Relaxed structures: P63mc CdSe(10-10) on I4/mmm Ba2ZnN2(101)

2 cells of CdSe(10-10) on 2 of Ba2ZnN2(101), with [1-210] along [010]; the film is strained by −3.8% and −4.2% in the plane and +4.5% along its normal. The learned potential PET-MAD placed the film on the substrate, for up to three pairs of terminations. DFT then relaxed up to 6 Å on each side of the interface, with the rest of the substrate held and the rest of the film rigid, and the same atoms of each slab alone.

The interface (24 Ba, 24 Cd, 24 N, 24 Se and 12 Zn atoms), relaxed in r2SCAN+rVV10:
108
Lattice="4.1458 0 0 0 13.5633 0 0 0 60.48" pbc="T T F"
Ba 0.001 2.487 7.605
Ba 2.074 9.268 7.605
N 0.001 4.718 8.766
Zn 0 6.517 8.787
N 2.074 11.499 8.766
Zn 2.073 13.299 8.787
N 2.072 1.563 9.071
N 4.145 8.344 9.071
Ba 2.073 3.998 10.292
Ba 0 10.78 10.292
Ba 4.145 0.941 11.439
Ba 2.072 7.723 11.439
N 4.141 3.298 12.37
N 2.068 10.08 12.37
Zn 0 5.069 12.815
Zn 2.073 11.851 12.815
N 2.073 0.024 13.372
N 0 6.806 13.372
Ba 2.073 2.525 14.175
Ba 0 9.307 14.175
Ba 2.073 6.345 15.402
Ba 0 13.127 15.402
N 0 2.065 16.204
N 2.073 8.846 16.204
Zn 0 3.802 16.762
Zn 2.073 10.583 16.762
N 0 5.539 17.32
N 2.073 12.32 17.32
Ba 2.073 1.258 18.123
Ba 0 8.04 18.123
Ba 2.073 5.078 19.349
Ba 0 11.86 19.349
N 0 0.797 20.152
N 2.073 7.579 20.152
Zn 0 2.534 20.71
Zn 2.073 9.316 20.71
N 0 4.271 21.267
N 2.073 11.053 21.267
Ba 0 6.773 22.07
Ba 2.073 13.554 22.07
Ba 2.073 3.811 23.296
Ba 0 10.592 23.296
N 2.073 6.312 24.099
N 0 13.094 24.099
Zn 0 1.267 24.657
Zn 2.073 8.049 24.657
N 0.052 2.984 25.239
N 2.019 9.766 25.239
Ba 4.088 5.508 26.019
Ba 2.128 12.29 26.018
Ba 2.049 2.534 27.24
Ba 0.017 9.315 27.241
N 1.905 5.077 27.989
N 0.167 11.857 27.993
Zn 0.227 0 28.654
Zn 1.843 6.782 28.652
N 0.322 1.767 29.16
N 1.748 8.549 29.158
Ba 3.649 4.178 29.871
Ba 2.554 10.964 29.868
Cd 0.946 1.413 31.267
Cd 1.118 8.195 31.264
Se 1.322 5.66 31.914
Se 0.733 12.442 31.916
Se 3.192 9.076 32.849
Se 3.016 2.296 32.851
Cd 3.406 4.881 33.34
Cd 2.795 11.66 33.341
Cd 3.098 1.704 35.441
Cd 3.108 8.487 35.44
Se 3.113 5.852 35.681
Se 3.093 12.632 35.68
Cd 1.03 4.936 36.923
Cd 1.03 11.718 36.923
Se 1.03 2.319 36.983
Se 1.03 9.101 36.983
Se 1.031 5.713 39.441
Se 1.031 12.494 39.441
Cd 1.03 1.547 39.501
Cd 1.03 8.328 39.501
Cd 3.103 4.936 40.84
Cd 3.103 11.718 40.84
Se 3.103 2.319 40.9
Se 3.103 9.101 40.9
Cd 3.103 1.547 43.418
Se 3.104 5.713 43.357
Cd 3.103 8.328 43.418
Se 3.104 12.494 43.357
Se 1.03 2.319 44.817
Cd 1.03 4.936 44.756
Se 1.03 9.101 44.817
Cd 1.03 11.718 44.756
Cd 1.03 1.547 47.334
Se 1.031 5.713 47.274
Cd 1.03 8.328 47.334
Se 1.031 12.494 47.274
Cd 3.105 4.854 48.592
Cd 3.105 11.635 48.592
Se 3.103 2.249 48.792
Se 3.103 9.03 48.792
Se 3.106 5.683 51.096
Se 3.106 12.465 51.096
Cd 3.107 1.555 51.391
Cd 3.107 8.337 51.391
Cd 1.033 4.402 51.925
Cd 1.033 11.184 51.925
Se 1.034 2.092 52.89
Se 1.034 8.873 52.89

The strained slab of P63mc CdSe(10-10) alone (24 Cd and 24 Se atoms), relaxed in r2SCAN+rVV10:
48
Lattice="4.1458 0 0 0 13.5633 0 0 0 34.56" pbc="T T F"
Se 1.029 5.494 6.518
Se 1.029 12.275 6.519
Cd 1.031 1.024 7.483
Cd 1.032 7.806 7.484
Cd 3.103 4.952 8.014
Cd 3.103 11.733 8.015
Se 3.103 2.301 8.318
Se 3.103 9.082 8.319
Se 3.102 5.643 10.617
Se 3.102 12.425 10.617
Cd 3.104 1.466 10.817
Cd 3.104 8.246 10.818
Se 1.029 2.324 12.135
Cd 1.03 4.94 12.075
Se 1.029 9.105 12.135
Cd 1.03 11.722 12.075
Se 1.03 5.717 14.592
Se 1.03 12.499 14.592
Cd 1.029 1.551 14.653
Cd 1.029 8.333 14.653
Cd 3.103 4.94 15.991
Cd 3.103 11.722 15.991
Se 3.102 2.324 16.052
Se 3.102 9.105 16.052
Se 3.103 5.717 18.509
Se 3.103 12.499 18.509
Cd 3.102 1.551 18.57
Cd 3.102 8.333 18.57
Cd 1.03 4.94 19.908
Cd 1.03 11.722 19.908
Se 1.029 2.324 19.968
Se 1.029 9.105 19.968
Se 1.03 5.717 22.426
Se 1.03 12.499 22.426
Cd 1.029 1.551 22.486
Cd 1.029 8.333 22.486
Cd 3.104 4.858 23.744
Cd 3.104 11.64 23.744
Se 3.102 2.253 23.943
Se 3.102 9.035 23.943
Se 3.106 5.687 26.247
Se 3.106 12.469 26.247
Cd 3.107 1.56 26.543
Cd 3.107 8.341 26.543
Cd 1.032 4.407 27.077
Cd 1.032 11.188 27.077
Se 1.033 2.096 28.042
Se 1.033 8.878 28.042
